Relaxed surfaces of SnAl2S4 (I4)

Miller indices refer to the conventional cell with roughly a = 7.3 Å, c = 5.9 Å. A slab's termination, or an adsorbate's site, needn't be the most stable one. Unless it was free, the lattice is the bulk crystal's, which may come from another functional.

A (100) slab (8 Al, 16 S and 4 Sn atoms), relaxed in r2SCAN+rVV10:
28
Lattice="5.9332 0 0 0 7.3434 0 0 0 27.8347" pbc="T T F"
S 5.853 1.153 7.039
S 2.813 5.986 7.294
Al 4.366 0.026 8.22
Al 1.366 0.081 8.314
Sn 1.67 3.878 8.688
S 2.907 1.311 9.434
S 5.817 6.214 9.614
S 5.796 2.453 10.936
S 2.763 4.861 10.909
Sn 4.736 0.012 11.893
Al 4.278 3.654 12.122
Al 1.302 3.675 12.204
S 5.719 4.966 13.247
S 2.809 2.505 13.383
S 5.776 1.166 14.451
S 2.753 6.049 14.588
Al 4.268 7.34 15.631
Al 1.312 0.017 15.713
Sn 1.77 3.66 15.942
S 2.83 1.218 16.899
S 5.73 6.154 16.926
S 2.851 4.801 18.221
S 5.873 2.36 18.401
Sn 4.637 7.137 19.147
Al 4.333 3.591 19.521
Al 1.399 3.646 19.615
S 5.78 5.029 20.541
S 2.886 2.519 20.796

A (110) slab (12 Al, 24 S and 6 Sn atoms), relaxed in r2SCAN+rVV10 with the first 20 atoms held:
42
Lattice="5.9332 0 0 0 10.3851 0 0 0 29.8577" pbc="T T F"
S 5.783 2.685 11.443
S 2.816 7.878 11.443
Sn 1.788 0 12.333
Sn 4.755 5.193 12.333
S 2.816 2.507 13.222
S 5.783 7.7 13.222
S 5.783 4.303 14.84
S 2.816 9.496 14.84
Al 1.335 2.596 14.929
Al 4.301 2.596 14.929
Al 1.335 7.789 14.929
Al 4.301 7.789 14.929
S 5.783 0.89 15.018
S 2.816 6.082 15.018
S 2.816 2.685 16.636
S 5.783 7.878 16.636
Sn 4.755 0 17.525
Sn 1.788 5.193 17.525
S 5.783 2.507 18.415
S 2.816 7.7 18.415
Sn 4.327 0.05 7.733
S 5.717 2.54 8.012
S 2.899 7.893 8.009
S 2.834 0.994 9.749
Al 1.295 2.78 9.672
Al 4.3 2.776 9.746
S 2.81 4.401 9.715
Al 1.389 7.751 9.67
S 5.778 9.493 9.708
S 5.8 6.094 9.814
Al 4.302 7.751 9.756
S 5.8 9.483 20.043
S 2.81 0.791 20.143
Al 4.3 2.416 20.112
S 2.834 4.198 20.108
Al 4.302 7.827 20.102
Al 1.295 2.413 20.186
S 5.778 6.085 20.15
Al 1.389 7.826 20.188
S 5.717 2.653 21.846
S 2.899 7.685 21.849
Sn 4.327 5.143 22.125

A (332) slab (14 Al, 28 S and 7 Sn atoms), relaxed in r2SCAN+rVV10 with the first 19 atoms held:
49
Lattice="10.3038 0 0 0 10.3851 0 0 0 24.745" pbc="T T F"
S 3.956 6.082 10.8
S 7.423 7.7 10.856
S 0.578 7.878 10.898
S 4.045 9.496 10.954
Sn 8.759 5.193 11.106
Al 2.718 2.596 11.625
Al 2.718 7.789 11.625
S 1.393 0.89 12.295
S 4.861 2.507 12.351
S 8.32 2.685 12.393
S 1.483 4.303 12.449
Sn 6.197 0 12.601
Al 0.156 2.596 13.12
Al 0.156 7.789 13.12
S 9.135 6.082 13.79
S 2.298 7.7 13.846
S 5.757 7.878 13.887
S 9.225 9.496 13.944
Sn 3.635 5.193 14.096
S 2.341 7.812 7.685
S 5.685 7.756 7.919
S 9.29 9.293 8
Sn 3.79 5.809 8.063
S 9.19 5.88 8.289
Al 0.328 7.544 8.417
Al 7.835 7.659 8.626
Sn 1.013 0.388 9.349
S 10.101 2.582 9.272
S 3.146 2.592 9.428
S 6.579 0.675 9.621
S 6.72 4.078 9.554
Al 8.048 2.272 9.845
Al 5.267 2.431 10.048
Al 5.307 7.812 10.154
Al 7.872 7.867 14.583
Al 7.899 2.535 14.679
Al 5.146 2.51 14.888
Sn 1.661 0.536 15.149
S 6.534 0.825 15.235
S 6.532 4.213 15.226
S 10.05 2.567 15.338
S 3.067 2.737 15.491
Al 5.324 7.787 16.109
Al 2.527 7.757 16.504
Sn 9.365 5.853 16.638
S 3.916 6.029 16.629
S 7.475 7.732 16.827
S 3.928 9.432 16.768
S 0.455 7.912 17.051

A (101) slab (6 Al, 12 S and 3 Sn atoms), relaxed in r2SCAN+rVV10 with the first 7 atoms held:
21
Lattice="5.9802 0 0 1.4716 5.7963 0 0 0 26.5291" pbc="T T F"
S 2.406 3.321 11.755
Al 1.592 1.238 12.112
S 5.356 1.123 12.546
Sn 5.093 3.962 12.465
S 2.339 0.211 13.983
Al 0.121 0.094 14.42
S 6.76 3.809 14.774
S 3.712 0.103 6.782
Sn 5.989 0.756 7.494
S 2.235 3.87 7.947
Al 4.308 4.668 8.339
S 5.168 2.844 9.363
Al 2.937 2.59 9.697
S 2.238 0.474 10.008
S 5.386 0.999 16.37
Al 6.081 4.728 16.742
Sn 2.345 1.759 17.247
S 3.883 4.393 17.153
Al 4.841 2.97 18.591
S 6.913 3.685 18.597
S 3.64 1.449 19.46
